Relaxed point defects in BeCdSi2As4 (I-4)

Each is one defect in a periodic cell, named by the atoms that it adds and removes. Nearby atoms may have rearranged, and its site needn't be the most stable one. Unless it was free, the lattice is the bulk crystal's, which may come from another functional.

One Si vacancy (As32Be8Cd8Si15), relaxed in r2SCAN:
63
Lattice="-11.1886 0 0 0 -11.1886 0 16.7828 16.7828 10.9261" pbc="T T T"
Si -8.419 -8.436 0.014
Be 0.002 -5.642 0.011
Be -5.858 -5.992 0.289
As -4.04 -1.408 1.114
As -4.064 -6.845 1.227
As 1.52 -1.278 1.226
As -7.026 1.219 1.213
As 1.478 -6.875 1.278
As -7.035 -4.345 1.288
As -1.354 -4.334 1.293
As -1.46 1.25 1.256
Si -2.759 -5.544 2.719
Cd -5.548 -2.753 2.708
Cd 0.067 -2.778 2.745
Si -2.813 -0.077 2.674
Si 2.822 -0.009 2.726
Cd -5.6 2.801 2.688
Cd -0.005 2.783 2.738
Si 2.792 -5.586 2.779
As -4.055 -4.242 4.204
As -1.518 -1.354 4.194
As 4.072 -1.344 4.211
As -4.103 1.289 4.157
As 1.541 1.322 4.199
As -1.531 4.282 4.181
As 4.084 4.256 4.214
As 1.561 -4.216 4.283
Be -2.849 2.828 5.364
Be -2.792 -2.785 5.464
Si -0.004 -0.007 5.462
Si 5.544 0.013 5.499
Be 2.817 2.782 5.464
Si -0.017 5.624 5.452
Si 5.601 5.621 5.463
Be 2.804 8.501 5.575
As 9.768 1.548 6.571
As 1.33 4.08 6.666
As 6.95 4.079 6.686
As 4.253 7.141 6.739
As 9.882 7.167 6.733
As 6.916 9.673 6.713
As 4.191 1.517 6.821
As 1.408 9.906 6.944
As 11.322 2.542 8.142
Si 5.622 2.822 8.172
Cd 2.825 5.544 8.206
Cd 8.421 5.592 8.201
Si 11.247 8.421 8.202
Si 5.554 8.451 8.199
Cd 8.408 11.218 8.157
Cd 2.469 11.825 8.758
As 9.981 4.043 9.622
As 9.863 9.669 9.647
As 4.221 9.82 9.621
As 4.397 4.128 9.683
As 12.475 7.042 9.664
As 6.828 7.073 9.656
As 6.861 12.634 9.655
Si 14.089 13.759 10.723
Be 5.619 5.588 10.917
Si 14.018 8.37 10.893
Si 8.417 13.938 10.889
Be 11.259 16.693 10.891

One Cd vacancy (As32Be8Cd7Si16), relaxed in r2SCAN:
63
Lattice="-11.1886 0 0 0 -11.1886 0 16.7828 16.7828 10.9261" pbc="T T T"
Be -5.591 -11.18 0.004
Be -5.599 -5.606 0.003
Si -8.402 -2.804 0.007
Si -2.787 -2.794 0.007
Si -8.439 -8.359 0.063
Si -2.75 -8.428 0.062
Be 0.017 -5.668 0.074
Be -0.017 0.07 0.075
As -4.121 -6.866 1.247
As -7.068 1.268 1.247
As -7.084 -4.355 1.261
As -1.459 -4.339 1.259
As 1.46 -1.26 1.26
As -4.105 -1.242 1.261
As 1.316 -7.037 1.452
As -1.315 1.441 1.452
Si -2.75 -5.655 2.738
Si 2.738 -5.643 2.724
Cd -5.594 -2.799 2.731
Cd 0 -2.799 2.738
Si -2.738 0.045 2.724
Si 2.751 0.056 2.739
Cd -5.594 2.795 2.725
As 1.357 1.478 4.012
As -1.356 4.111 4.011
As -4.038 -4.288 4.201
As 1.527 -4.273 4.216
As -1.527 -1.326 4.216
As 4.038 -1.311 4.201
As -4.055 1.336 4.203
As 4.054 4.255 4.204
Si 0.034 0.046 5.401
Be -2.726 2.813 5.389
Be 2.727 2.778 5.389
Si -0.035 5.544 5.401
Be 2.787 -2.796 5.46
Si 5.59 0.008 5.456
Si 5.599 5.582 5.456
Be -2.786 8.385 5.459
As 4.231 1.537 6.699
As 9.859 1.53 6.7
As 1.33 4.06 6.701
As 6.959 4.054 6.7
As 4.265 7.123 6.709
As 9.855 7.103 6.708
As 1.334 9.676 6.708
As 6.924 9.655 6.708
Si 5.594 2.796 8.195
Si 11.188 2.795 8.188
Cd 2.792 5.588 8.185
Cd 8.388 5.597 8.205
Si 5.595 8.389 8.201
Si 11.188 8.39 8.194
Cd 2.801 11.182 8.204
Cd 8.395 11.191 8.184
As 9.923 4.125 9.681
As 4.336 4.16 9.69
As 6.86 7.06 9.689
As 12.475 7.056 9.681
As 4.329 9.719 9.688
As 9.901 9.724 9.68
As 6.852 12.619 9.69
As 12.455 12.654 9.68
